Relaxed surfaces of ZrTa2C (Cmmm)

Miller indices refer to the conventional cell with roughly a = 4.8 Å, b = 8.8 Å, c = 3.1 Å. A slab's termination, or an adsorbate's site, needn't be the most stable one. Unless it was free, the lattice is the bulk crystal's, which may come from another functional.

A (100) slab with Zr4 beyond the crystal's formula (8 C, 16 Ta and 12 Zr atoms), relaxed in r2SCAN:
36
Lattice="3.0828 0 0 0 17.4586 0 0 0 29.503" pbc="T T F"
Zr 0 0 7.949
Ta 1.541 1.483 10.049
Ta 1.541 15.975 10.049
Zr 0 4.303 10.117
Zr 0 13.156 10.117
C 0 0 10.184
Ta 1.541 5.809 12.252
Zr 0 8.729 12.251
Ta 1.541 11.65 12.252
Ta 1.541 2.839 12.43
C 0 4.33 12.378
C 0 13.128 12.378
Ta 1.541 14.619 12.43
Zr 0 0 12.495
Ta 1.541 7.235 14.601
C 0 8.729 14.586
Ta 1.541 10.224 14.601
Zr 0 4.365 14.752
Zr 0 13.094 14.752
C 0 0 14.917
Ta 1.541 1.494 14.902
Ta 1.541 15.964 14.902
Zr 0 8.729 17.008
C 0 4.399 17.125
Ta 1.541 5.89 17.073
Ta 1.541 11.568 17.073
C 0 13.06 17.125
Zr 0 0 17.252
Ta 1.541 2.92 17.251
Ta 1.541 14.538 17.251
C 0 8.729 19.319
Zr 0 4.427 19.386
Zr 0 13.032 19.386
Ta 1.541 7.246 19.454
Ta 1.541 10.213 19.454
Zr 0 8.729 21.554

A (100) slab with Zr2 beyond the crystal's formula (5 C, 10 Ta and 7 Zr atoms), relaxed in r2SCAN:
22
Lattice="3.0828 0 0 0 8.7293 0 0 0 29.503" pbc="T T F"
Zr 0 0 7.853
Ta 1.541 1.484 9.932
Ta 1.541 7.246 9.932
Zr 0 4.365 9.971
C 0 0 10.061
Zr 0 0 12.343
Ta 1.541 2.874 12.32
C 0 4.365 12.318
Ta 1.541 5.855 12.32
C 0 0 14.752
Ta 1.541 1.49 14.752
Zr 0 4.365 14.752
Ta 1.541 7.239 14.752
Zr 0 0 17.16
Ta 1.541 2.874 17.183
C 0 4.365 17.185
Ta 1.541 5.855 17.183
C 0 0 19.442
Zr 0 4.365 19.532
Ta 1.541 1.484 19.571
Ta 1.541 7.246 19.571
Zr 0 0 21.65

A (100) slab with Zr2 beyond the crystal's formula (8 C, 16 Ta and 10 Zr atoms), relaxed in r2SCAN:
34
Lattice="3.0828 0 0 0 17.4586 0 0 0 24.6687" pbc="T T F"
C 0 4.365 7.454
Ta 1.541 2.914 7.644
Ta 1.541 5.815 7.644
Zr 0 0.078 7.719
Zr 0 8.651 7.719
Ta 1.541 10.169 9.851
Zr 0 13.094 9.858
Ta 1.541 16.019 9.851
C 0 0.046 9.973
Ta 1.541 1.537 10.018
Ta 1.541 7.192 10.018
C 0 8.683 9.973
Zr 0 4.365 10.052
Ta 1.541 11.602 12.193
C 0 13.094 12.195
Ta 1.541 14.586 12.193
Zr 0 0 12.334
Zr 0 8.729 12.334
Ta 1.541 2.873 12.476
C 0 4.365 12.474
Ta 1.541 5.856 12.476
Zr 0 13.094 14.616
C 0 8.776 14.695
Ta 1.541 10.266 14.651
Ta 1.541 15.921 14.651
C 0 17.412 14.695
Ta 1.541 1.44 14.818
Zr 0 4.365 14.81
Ta 1.541 7.289 14.818
Zr 0 8.808 16.949
Zr 0 17.38 16.949
Ta 1.541 11.643 17.024
Ta 1.541 14.545 17.024
C 0 13.094 17.215

A (100) slab with Zr2 beyond the crystal's formula (8 C, 16 Ta and 10 Zr atoms), relaxed in r2SCAN:
34
Lattice="3.0828 0 0 0 17.4586 0 0 0 27.0858" pbc="T T F"
Zr 0 17.415 7.866
C 0 8.733 9.761
Ta 1.541 1.478 9.948
Ta 1.541 7.287 9.947
Zr 0 4.353 9.959
Ta 1.541 10.176 9.977
Zr 0 13.102 10.007
Ta 1.541 15.971 9.971
C 0 0 10.08
Ta 1.541 2.87 12.316
C 0 4.369 12.294
Ta 1.541 5.87 12.304
Zr 0 8.722 12.333
Ta 1.541 11.589 12.333
C 0 13.088 12.344
Ta 1.541 14.583 12.346
Zr 0 0 12.384
Zr 0 4.365 14.702
Ta 1.541 7.241 14.74
C 0 8.735 14.742
Ta 1.541 1.495 14.769
Ta 1.541 10.234 14.753
Zr 0 13.102 14.753
Ta 1.541 15.953 14.782
C 0 17.454 14.792
C 0 4.364 17.006
Zr 0 0.012 17.127
Ta 1.541 2.887 17.138
Ta 1.541 5.852 17.114
Zr 0 8.721 17.079
Ta 1.541 11.647 17.109
Ta 1.541 14.537 17.139
C 0 13.09 17.325
Zr 0 4.408 19.22

A (100) slab with Ta2Zr6 beyond the crystal's formula (8 C, 18 Ta and 14 Zr atoms), relaxed in r2SCAN:
40
Lattice="3.0828 0 0 0 17.4586 0 0 0 31.9202" pbc="T T F"
Zr 0 1.308 9.828
Zr 0 13.404 10.056
Ta 1.541 16.167 10.113
Zr 0 4.498 10.164
Ta 1.541 11.682 12.208
Ta 1.541 2.848 12.341
Ta 1.541 5.804 12.346
Zr 0 8.696 12.319
C 0 13.162 12.314
C 0 4.323 12.436
Ta 1.541 14.667 12.399
Zr 0 0.014 12.502
Ta 1.541 10.227 14.626
Ta 1.541 7.228 14.714
C 0 8.726 14.663
Zr 0 13.085 14.676
Ta 1.541 1.517 14.843
Zr 0 4.332 14.81
Ta 1.541 16.006 14.827
C 0 0.03 14.857
Zr 0 8.762 17.11
Ta 1.541 11.577 17.077
C 0 13.064 17.063
Ta 1.541 14.546 17.093
Zr 0 0.009 17.244
Ta 1.541 5.866 17.206
Ta 1.541 2.867 17.294
C 0 4.368 17.257
Zr 0 13.08 19.418
C 0 8.771 19.484
Ta 1.541 15.885 19.522
Zr 0 4.398 19.602
Ta 1.541 7.289 19.574
Ta 1.541 10.246 19.58
C 0 17.39 19.606
Ta 1.541 1.412 19.712
Zr 0 8.596 21.757
Ta 1.541 14.386 21.807
Zr 0 17.148 21.864
Zr 0 11.786 22.092

A (100) slab (6 C, 12 Ta and 6 Zr atoms), relaxed in r2SCAN:
24
Lattice="3.0828 0 0 0 8.7293 0 0 0 27.0858" pbc="T T F"
C 0 4.365 7.362
Zr 0 0 7.58
Ta 1.541 2.916 7.566
Ta 1.541 5.813 7.566
C 0 0 9.921
Ta 1.541 1.5 9.925
Zr 0 4.365 9.91
Ta 1.541 7.229 9.925
Zr 0 0 12.325
Ta 1.541 2.881 12.339
C 0 4.365 12.334
Ta 1.541 5.848 12.339
Ta 1.541 1.484 14.747
Ta 1.541 7.246 14.747
C 0 0 14.752
Zr 0 4.365 14.761
Zr 0 0 17.176
Ta 1.541 2.864 17.161
C 0 4.365 17.165
Ta 1.541 5.865 17.161
Ta 1.541 1.449 19.52
Zr 0 4.365 19.506
Ta 1.541 7.281 19.52
C 0 0 19.724

A (100) slab with Ta4Zr4 beyond the crystal's formula (8 C, 20 Ta and 12 Zr atoms), relaxed in r2SCAN:
40
Lattice="3.0828 0 0 0 17.4586 0 0 0 27.0858" pbc="T T F"
Zr 0 0.302 7.624
Ta 1.541 2.991 7.685
Ta 1.541 5.826 7.734
Zr 0 8.502 7.75
Ta 1.541 16.041 9.778
C 0 0.062 9.885
Ta 1.541 10.157 9.908
Zr 0 13.055 9.874
Ta 1.541 1.57 9.972
Zr 0 4.396 9.99
C 0 8.684 10.032
Ta 1.541 7.192 10.08
C 0 13.085 12.217
Ta 1.541 14.587 12.178
Zr 0 17.449 12.238
Ta 1.541 11.583 12.272
Ta 1.541 2.913 12.396
C 0 4.386 12.434
Zr 0 8.737 12.426
Ta 1.541 5.863 12.481
Ta 1.541 15.96 14.605
Ta 1.541 1.451 14.69
Zr 0 13.087 14.66
C 0 17.437 14.652
Zr 0 4.374 14.848
Ta 1.541 10.24 14.814
Ta 1.541 7.237 14.908
C 0 8.738 14.869
Ta 1.541 14.631 17.005
Ta 1.541 2.795 17.114
C 0 13.139 17.054
Zr 0 17.427 17.095
C 0 4.303 17.2
Zr 0 8.769 17.212
Ta 1.541 11.666 17.177
Ta 1.541 5.782 17.308
Zr 0 13.322 19.336
Ta 1.541 1.374 19.401
Ta 1.541 15.997 19.352
Zr 0 4.063 19.462

A (100) slab with Ta2Zr4 beyond the crystal's formula (4 C, 10 Ta and 8 Zr atoms), relaxed in r2SCAN:
22
Lattice="3.0828 0 0 0 8.7293 0 0 0 31.9202" pbc="T T F"
Zr 0 1.29 9.753
Zr 0 4.681 9.966
Ta 1.541 7.4 10.067
Ta 1.541 2.883 12.205
C 0 4.385 12.293
Zr 0 0.007 12.432
Ta 1.541 5.887 12.365
Ta 1.541 1.508 14.745
Zr 0 4.333 14.695
C 0 0.016 14.807
Ta 1.541 7.263 14.795
C 0 4.348 17.113
Ta 1.541 5.831 17.126
Zr 0 0.032 17.225
Ta 1.541 2.857 17.175
Zr 0 4.357 19.488
Ta 1.541 7.207 19.555
C 0 8.708 19.627
Ta 1.541 1.482 19.715
Ta 1.541 5.694 21.853
Zr 0 8.413 21.955
Zr 0 3.075 22.167

A (100) slab with Ta4Zr6 beyond the crystal's formula (6 C, 16 Ta and 12 Zr atoms), relaxed in r2SCAN:
34
Lattice="3.0828 0 0 0 17.4586 0 0 0 29.503" pbc="T T F"
Zr 0 0 8.107
Ta 1.541 1.409 10.088
Zr 0 4.066 10.101
Zr 0 13.392 10.101
Ta 1.541 16.05 10.088
Ta 1.541 5.74 12.199
Zr 0 8.729 12.188
Ta 1.541 11.719 12.199
C 0 4.265 12.362
C 0 13.194 12.362
Ta 1.541 2.783 12.492
Ta 1.541 14.676 12.492
Zr 0 0 12.648
Ta 1.541 7.227 14.5
C 0 8.729 14.499
Ta 1.541 10.231 14.5
Zr 0 4.365 14.752
Zr 0 13.094 14.752
C 0 0 15.004
Ta 1.541 1.502 15.003
Ta 1.541 15.957 15.003
Zr 0 8.729 16.855
Ta 1.541 5.946 17.011
Ta 1.541 11.512 17.011
C 0 4.465 17.141
C 0 12.994 17.141
Zr 0 0 17.315
Ta 1.541 2.99 17.304
Ta 1.541 14.469 17.304
Zr 0 4.663 19.402
Ta 1.541 7.32 19.415
Ta 1.541 10.138 19.415
Zr 0 12.796 19.402
Zr 0 8.729 21.396

A (100) slab with Ta4Zr2 beyond the crystal's formula (8 C, 20 Ta and 10 Zr atoms), relaxed in r2SCAN:
38
Lattice="3.0828 0 0 0 17.4586 0 0 0 24.6687" pbc="T T F"
C 0 4.365 7.317
Ta 1.541 2.911 7.51
Ta 1.541 5.818 7.51
Zr 0 8.922 7.583
Zr 0 17.266 7.583
Ta 1.541 11.682 7.675
Ta 1.541 14.505 7.675
Zr 0 4.365 9.843
Ta 1.541 1.478 9.866
Ta 1.541 7.251 9.866
C 0 8.759 9.911
C 0 17.429 9.911
Ta 1.541 10.267 9.974
Zr 0 13.094 9.978
Ta 1.541 15.921 9.974
Zr 0 0 12.334
Ta 1.541 2.878 12.259
C 0 4.365 12.256
Ta 1.541 5.851 12.259
Zr 0 8.729 12.334
Ta 1.541 11.607 12.409
C 0 13.094 12.413
Ta 1.541 14.58 12.409
Ta 1.541 1.538 14.694
Zr 0 4.365 14.691
Ta 1.541 7.191 14.694
C 0 0.03 14.758
C 0 8.699 14.758
Ta 1.541 10.208 14.803
Zr 0 13.094 14.825
Ta 1.541 15.98 14.803
Ta 1.541 2.953 16.993
Ta 1.541 5.776 16.993
Zr 0 0.193 17.086
Zr 0 8.537 17.086
Ta 1.541 11.64 17.159
Ta 1.541 14.547 17.159
C 0 13.094 17.352
